Relaxed structures: P63mc BeO(11-20) on P42/mnm SnO2(100)

3 cells of BeO(11-20) on 4 of SnO2(100), with [1-101] along [001]; the film is strained by +3.3% and −3.3% in the plane and +0.5% along its normal. The learned potential PET-MAD placed the film on the substrate, for up to three pairs of terminations. DFT then relaxed up to 6 Å on each side of the interface, with the rest of the substrate held and the rest of the film rigid, and the same atoms of each slab alone.

The interface (72 Be, 136 O and 32 Sn atoms), relaxed in r2SCAN+rVV10:
240
Lattice="-6.4097 0 0 -3.2048 -9.5039 0 0 0 48" pbc="T T F"
O -6.411 -7.779 6.661
O -3.206 -7.779 6.661
O -6.411 -3.027 6.661
O -3.206 -3.027 6.661
Sn -8.013 -7.183 7.695
Sn -4.808 -7.183 7.695
Sn -4.808 -2.431 7.695
Sn -1.603 -2.431 7.695
O -6.41 -6.079 8.554
O -3.205 -6.079 8.554
O -6.41 -1.327 8.554
O -3.205 -1.327 8.554
O -8.013 -8.531 9.212
O -4.809 -8.531 9.212
O -4.809 -3.779 9.212
O -1.604 -3.779 9.212
Sn -6.411 -9.499 10.097
Sn -3.206 -9.499 10.097
Sn -6.411 -4.747 10.097
Sn -3.206 -4.747 10.097
O -8.013 -5.681 11.004
O -4.809 -5.681 11.004
O -4.809 -0.93 11.004
O -1.604 -0.93 11.004
O -6.41 -8.053 11.556
O -3.205 -8.053 11.556
O -6.41 -3.301 11.556
O -3.205 -3.301 11.556
Sn -8.012 -7.128 12.469
Sn -4.807 -7.128 12.469
Sn -4.807 -2.376 12.469
Sn -1.602 -2.376 12.469
O -6.41 -6.204 13.392
O -3.205 -6.204 13.392
O -6.41 -1.452 13.392
O -3.205 -1.452 13.392
O -8.012 -8.58 13.921
O -4.807 -8.58 13.921
O -4.807 -3.828 13.921
O -1.602 -3.828 13.921
Sn -6.41 -4.752 14.845
Sn -3.205 -4.752 14.845
Sn -3.205 0 14.845
Sn 0 0 14.845
O -8.012 -5.676 15.768
O -4.807 -5.676 15.768
O -4.807 -0.923 15.768
O -1.602 -0.923 15.768
O -6.41 -8.052 16.297
O -3.205 -8.052 16.297
O -6.41 -3.3 16.297
O -3.205 -3.3 16.297
Sn -8.012 -7.128 17.221
Sn -4.807 -7.128 17.221
Sn -4.807 -2.376 17.221
Sn -1.602 -2.376 17.221
O -6.41 -6.204 18.144
O -3.205 -6.204 18.144
O -6.41 -1.452 18.144
O -3.205 -1.452 18.144
O -8.012 -8.58 18.673
O -4.807 -8.58 18.673
O -4.807 -3.828 18.673
O -1.602 -3.828 18.673
Sn -6.41 -4.752 19.596
Sn -3.205 -4.752 19.596
Sn -3.205 0 19.596
Sn 0 0 19.596
O -4.805 -0.927 20.438
O -1.604 -0.924 20.428
O -4.809 -5.707 20.547
O -8.011 -5.702 20.56
O -6.414 -3.278 20.979
O -3.199 -3.281 20.984
O -6.409 -8.124 21.191
O -3.203 -8.126 21.189
Sn -1.599 -2.341 21.843
Sn -4.808 -2.34 21.865
Sn -8.012 -7.15 22.102
Sn -4.806 -7.144 22.091
O -3.189 -1.358 22.687
O -6.42 -1.343 22.669
O -6.407 -6.182 22.97
O -3.208 -6.176 22.95
O -4.818 -3.761 23.253
O -1.601 -3.655 23.373
O -8.003 -8.577 23.77
O -4.801 -8.562 23.776
Sn -6.431 -4.58 24.31
Sn -3.197 -4.571 24.288
Sn -6.394 -0.304 24.396
Sn -3.194 -0.286 24.389
O -4.836 -1.53 24.921
O -1.575 -1.359 25.087
O -8.069 -5.458 25.169
O -4.79 -5.16 25.226
O -6.846 -3.578 26.375
O -3.13 -3.036 26.379
Be -1.631 -2.4 26.357
Be -4.28 -1.865 26.389
O -9.474 -9.223 26.484
O -3.597 -0.164 26.511
Be -7.474 -5.159 26.631
O -3.632 -6.723 26.709
O -6.328 -6.244 26.738
Be -4.859 -5.722 26.67
Be -8.01 -8.728 26.806
Be -4.117 -8.094 26.851
Be -5.891 -3.446 27.743
Be -3.236 -3.936 27.785
O -5.208 -1.936 27.756
O -1.493 -1.462 27.795
Be -6.434 -0.832 27.837
Be -2.702 -6.544 27.943
O -2.027 -5.097 27.914
O -4.703 -4.596 27.888
Be -2.646 -0.259 27.861
O -5.189 -8.322 27.958
O -7.916 -7.77 27.99
Be -6.422 -7.118 27.971
O -9.503 -9.398 29.212
Be -4.826 -5.503 29.25
Be -7.488 -4.985 29.239
O -6.801 -3.519 29.177
O -3.101 -3.019 29.183
Be -1.615 -2.374 29.177
Be -4.289 -1.854 29.181
O -3.609 -0.387 29.208
Be -8.027 -8.721 29.293
Be -4.277 -8.174 29.301
O -3.616 -6.703 29.3
O -6.297 -6.191 29.305
O -5.217 -8.311 30.605
O -7.903 -7.79 30.608
Be -6.421 -7.116 30.609
Be -2.682 -6.573 30.604
O -2.003 -5.105 30.589
O -4.695 -4.595 30.593
Be -3.218 -3.93 30.562
Be -5.892 -3.417 30.558
O -5.207 -1.954 30.557
O -1.495 -1.461 30.561
Be -6.424 -0.799 30.577
Be -2.687 -0.276 30.578
O -9.505 -9.368 31.934
Be -8.022 -8.7 31.934
Be -4.286 -8.176 31.933
O -3.61 -6.707 31.933
O -6.3 -6.2 31.934
Be -4.817 -5.532 31.934
Be -7.491 -5.008 31.933
O -6.815 -3.539 31.933
O -3.095 -3.032 31.934
Be -1.612 -2.364 31.934
Be -4.286 -1.84 31.933
O -3.61 -0.371 31.933
O -5.213 -8.291 33.285
O -7.903 -7.784 33.285
Be -6.419 -7.116 33.286
Be -2.684 -6.592 33.285
O -2.008 -5.123 33.285
O -4.698 -4.616 33.285
Be -3.214 -3.948 33.286
Be -5.889 -3.424 33.285
O -5.212 -1.955 33.285
O -1.493 -1.448 33.285
Be -6.419 -0.78 33.286
Be -2.684 -0.256 33.285
O -9.505 -9.368 34.637
Be -8.022 -8.7 34.637
Be -4.286 -8.176 34.636
O -3.61 -6.707 34.636
O -6.3 -6.2 34.637
Be -4.817 -5.532 34.637
Be -7.491 -5.008 34.636
O -6.815 -3.539 34.636
O -3.095 -3.032 34.637
Be -1.612 -2.364 34.637
Be -4.286 -1.84 34.636
O -3.61 -0.371 34.636
O -5.213 -8.291 35.988
O -7.903 -7.784 35.988
Be -6.419 -7.116 35.989
Be -2.684 -6.592 35.988
O -2.008 -5.123 35.988
O -4.698 -4.616 35.988
Be -3.214 -3.948 35.989
Be -5.889 -3.424 35.988
O -5.212 -1.955 35.988
O -1.493 -1.448 35.988
Be -6.419 -0.78 35.989
Be -2.684 -0.256 35.988
O -9.505 -9.368 37.34
Be -8.022 -8.7 37.34
Be -4.286 -8.176 37.339
O -3.61 -6.707 37.339
O -6.3 -6.2 37.34
Be -4.817 -5.532 37.34
Be -7.491 -5.008 37.339
O -6.815 -3.539 37.339
O -3.095 -3.032 37.34
Be -1.612 -2.364 37.34
Be -4.286 -1.84 37.339
O -3.61 -0.371 37.339
O -5.207 -8.289 38.684
O -7.904 -7.787 38.682
Be -6.421 -7.121 38.668
Be -2.68 -6.591 38.668
O -2.003 -5.121 38.684
O -4.699 -4.62 38.682
Be -3.216 -3.953 38.668
Be -5.885 -3.423 38.668
O -5.207 -1.954 38.684
O -1.494 -1.452 38.682
Be -6.421 -0.785 38.668
Be -2.68 -0.255 38.668
O -9.505 -9.366 40.044
O -3.608 -6.707 40.045
O -6.301 -6.198 40.044
O -6.813 -3.539 40.045
O -3.096 -3.03 40.044
O -3.608 -0.371 40.045
Be -8.036 -8.707 40.073
Be -4.282 -8.162 40.075
Be -4.831 -5.54 40.073
Be -7.487 -4.994 40.075
Be -1.626 -2.372 40.073
Be -4.282 -1.826 40.075
Be -6.445 -7.317 41.172
Be -2.479 -6.569 41.171
Be -3.24 -4.15 41.172
Be -5.684 -3.401 41.171
Be -6.445 -0.982 41.172
Be -2.479 -0.233 41.171
O -7.91 -7.734 41.348
O -4.705 -4.566 41.348
O -1.5 -1.398 41.348
O -5.264 -8.276 41.352
O -2.06 -5.109 41.352
O -5.264 -1.94 41.352

The strained slab of P63mc BeO(11-20) alone (72 Be and 72 O atoms), relaxed in r2SCAN+rVV10:
144
Lattice="-6.4097 0 0 -3.2048 -9.5039 0 0 0 28" pbc="T T F"
O -9.511 -9.32 6.602
O -3.663 -6.697 6.601
O -6.306 -6.152 6.602
O -6.867 -3.529 6.601
O -3.101 -2.984 6.602
O -3.663 -0.361 6.601
Be -8.046 -8.903 6.775
Be -4.082 -8.158 6.775
Be -4.841 -5.735 6.775
Be -7.287 -4.989 6.775
Be -1.636 -2.567 6.775
Be -4.082 -1.822 6.775
O -5.207 -8.295 7.908
O -7.901 -7.787 7.909
Be -6.433 -7.124 7.874
Be -2.681 -6.579 7.872
O -2.002 -5.127 7.908
O -4.696 -4.619 7.909
Be -3.228 -3.956 7.874
Be -5.886 -3.411 7.872
O -5.207 -1.959 7.908
O -1.492 -1.45 7.909
Be -6.433 -0.788 7.874
Be -2.681 -0.243 7.872
O -9.503 -9.376 9.274
Be -8.024 -8.704 9.287
Be -4.284 -8.178 9.287
O -3.603 -6.71 9.273
O -6.298 -6.208 9.274
Be -4.819 -5.536 9.287
Be -7.489 -5.01 9.287
O -6.808 -3.542 9.274
O -3.094 -3.04 9.274
Be -1.614 -2.368 9.287
Be -4.284 -1.842 9.287
O -3.603 -0.374 9.274
O -5.21 -8.295 10.623
O -7.9 -7.787 10.624
Be -6.42 -7.119 10.62
Be -2.685 -6.594 10.619
O -2.005 -5.128 10.623
O -4.696 -4.619 10.624
Be -3.215 -3.951 10.62
Be -5.89 -3.426 10.619
O -5.21 -1.96 10.623
O -1.491 -1.451 10.624
Be -6.42 -0.783 10.62
Be -2.685 -0.258 10.619
O -9.504 -9.372 11.971
Be -8.02 -8.704 11.971
Be -4.285 -8.18 11.97
O -3.609 -6.711 11.97
O -6.299 -6.204 11.971
Be -4.815 -5.536 11.971
Be -7.49 -5.012 11.97
O -6.814 -3.543 11.97
O -3.094 -3.036 11.971
Be -1.611 -2.368 11.971
Be -4.285 -1.844 11.97
O -3.609 -0.375 11.97
O -5.211 -8.295 13.322
O -7.901 -7.788 13.322
Be -6.418 -7.12 13.323
Be -2.683 -6.596 13.322
O -2.006 -5.127 13.322
O -4.697 -4.62 13.322
Be -3.213 -3.952 13.323
Be -5.887 -3.428 13.322
O -5.211 -1.959 13.322
O -1.492 -1.452 13.322
Be -6.418 -0.784 13.323
Be -2.683 -0.26 13.322
O -9.504 -9.372 14.674
Be -8.02 -8.704 14.674
Be -4.285 -8.18 14.673
O -3.609 -6.711 14.673
O -6.299 -6.204 14.674
Be -4.815 -5.536 14.674
Be -7.49 -5.012 14.673
O -6.814 -3.543 14.673
O -3.094 -3.036 14.674
Be -1.611 -2.368 14.674
Be -4.285 -1.844 14.673
O -3.609 -0.375 14.673
O -5.211 -8.295 16.025
O -7.901 -7.788 16.025
Be -6.418 -7.12 16.026
Be -2.683 -6.596 16.025
O -2.006 -5.127 16.025
O -4.697 -4.62 16.025
Be -3.213 -3.952 16.026
Be -5.887 -3.428 16.025
O -5.211 -1.959 16.025
O -1.492 -1.452 16.025
Be -6.418 -0.784 16.026
Be -2.683 -0.26 16.025
O -9.504 -9.372 17.377
Be -8.02 -8.704 17.377
Be -4.285 -8.18 17.376
O -3.609 -6.711 17.376
O -6.299 -6.204 17.377
Be -4.815 -5.536 17.377
Be -7.49 -5.012 17.376
O -6.814 -3.543 17.376
O -3.094 -3.036 17.377
Be -1.611 -2.368 17.377
Be -4.285 -1.844 17.376
O -3.609 -0.375 17.376
O -5.206 -8.293 18.721
O -7.903 -7.791 18.72
Be -6.42 -7.125 18.705
Be -2.679 -6.595 18.705
O -2.001 -5.125 18.721
O -4.698 -4.623 18.72
Be -3.215 -3.957 18.705
Be -5.884 -3.427 18.705
O -5.206 -1.957 18.721
O -1.493 -1.455 18.72
Be -6.42 -0.789 18.705
Be -2.679 -0.259 18.705
O -9.504 -9.37 20.081
Be -8.034 -8.711 20.11
Be -4.281 -8.166 20.112
O -3.607 -6.711 20.082
O -6.299 -6.202 20.081
Be -4.829 -5.543 20.11
Be -7.486 -4.998 20.112
O -6.811 -3.543 20.082
O -3.094 -3.034 20.081
Be -1.625 -2.375 20.11
Be -4.281 -1.83 20.112
O -3.607 -0.375 20.082
Be -6.444 -7.321 21.209
Be -2.478 -6.573 21.208
Be -3.239 -4.154 21.209
Be -5.683 -3.405 21.208
Be -6.444 -0.986 21.209
Be -2.478 -0.237 21.208
O -5.263 -8.28 21.389
O -7.908 -7.738 21.385
O -2.058 -5.112 21.389
O -4.704 -4.57 21.385
O -5.263 -1.944 21.389
O -1.499 -1.402 21.385
